Relaxed crystal structures

Ge (P63/mmc), relaxed in r2SCAN+rVV10:
{"group": "P6_3/mmc", "cell": {"a": 3.99, "c": 13.099}, "sites": [["Ge", "4e", 0, 0, 0.0932], ["Ge", "4f", "1/3", "2/3", 0.1559]]}

Rb3AuGe4 (Pmmn), relaxed in r2SCAN+rVV10:
{"group": "Pmmn", "origin": 2, "cell": {"a": 6.867, "b": 12.316, "c": 6.107}, "sites": [["Au", "2a", 0.25, 0.25, 0.6896], ["Ge", "4f", 0.4475, 0.25, 0.057], ["Ge", "4e", 0.25, 0.3615, 0.3273], ["Rb", "2b", 0.25, 0.75, 0.4308], ["Rb", "4e", 0.25, 0.5158, 0.834]]}

Cs2RbAuGe4 (Pmmn), relaxed in r2SCAN+rVV10:
{"group": "Pmmn", "origin": 2, "cell": {"a": 6.914, "b": 13.166, "c": 6.1}, "sites": [["Au", "2a", 0.25, 0.25, 0.6877], ["Ge", "4f", 0.4465, 0.25, 0.0541], ["Ge", "4e", 0.25, 0.354, 0.3242], ["Rb", "2b", 0.25, 0.75, 0.4401], ["Cs", "4e", 0.25, 0.5145, 0.8323]]}

Cs2HgGe4 (Pmmn), relaxed in r2SCAN+rVV10:
{"group": "Pmmn", "origin": 2, "cell": {"a": 6.81, "b": 11.72, "c": 5.982}, "sites": [["Hg", "2a", 0.25, 0.25, 0.49], ["Ge", "4f", 0.4641, 0.25, -0.1355], ["Ge", "4e", 0.25, 0.3699, 0.1084], ["Cs", "4e", 0.25, 0.5749, 0.6549]]}

CsBaAuGe4 (P21/m), relaxed in r2SCAN+rVV10:
{"group": "P2_1/m", "cell": {"a": 5.892, "b": 6.517, "c": 11.068, "beta": 87.02}, "sites": [["Au", "2e", 0.4978, 0.25, 0.2202], ["Ge", "4f", 0.8587, 0.4669, 0.2284], ["Ge", "2e", 0.1196, 0.25, 0.3488], ["Ge", "2e", 0.1395, 0.25, 0.1024], ["Cs", "2e", 0.644, 0.25, 0.5638], ["Ba", "2e", 0.7109, 0.25, 0.9261]]}

Cs2AuTlGe4 (Pmmn), relaxed in r2SCAN+rVV10:
{"group": "Pmmn", "origin": 2, "cell": {"a": 6.939, "b": 12.844, "c": 6.078}, "sites": [["Au", "2a", 0.25, 0.25, 0.6264], ["Ge", "4f", 0.446, 0.25, -0.0067], ["Ge", "4e", 0.25, 0.3561, 0.2639], ["Tl", "2b", 0.25, 0.75, 0.355], ["Cs", "4e", 0.25, 0.526, 0.7788]]}

Cs3AgGe4 (Pmmn), relaxed in r2SCAN+rVV10:
{"group": "Pmmn", "origin": 2, "cell": {"a": 7.145, "b": 12.845, "c": 6.236}, "sites": [["Ag", "2a", 0.25, 0.25, 0.6992], ["Ge", "4f", 0.4378, 0.25, 0.0687], ["Ge", "4e", 0.25, 0.356, 0.3342], ["Cs", "2b", 0.25, 0.75, 0.4286], ["Cs", "4e", 0.25, 0.5173, 0.8426]]}

Cs2BaGe4 (P-4m2), relaxed in r2SCAN+rVV10:
{"group": "P-4m2", "cell": {"a": 5.947, "c": 7.205}, "sites": [["Ba", "1b", 0.5, 0.5, 0], ["Ge", "4j", 0.2195, 0, 0.1241], ["Cs", "2g", 0, 0.5, 0.4084]]}

Cs2RbAuGe4 (Pmn21), relaxed in r2SCAN+rVV10:
{"group": "Pmn2_1", "cell": {"a": 7.156, "b": 6.133, "c": 12.533}, "sites": [["Au", "2a", 0, 0.6986, 0.25], ["Ge", "4b", 0.1887, 0.0662, 0.2548], ["Ge", "2a", 0, 0.3383, 0.3622], ["Ge", "2a", 0, 0.3346, 0.1435], ["Cs", "2a", 0, 0.4284, 0.7596], ["Cs", "2a", 0, 0.8443, 0.5235], ["Rb", "2a", 0, 0.845, 0.9877]]}
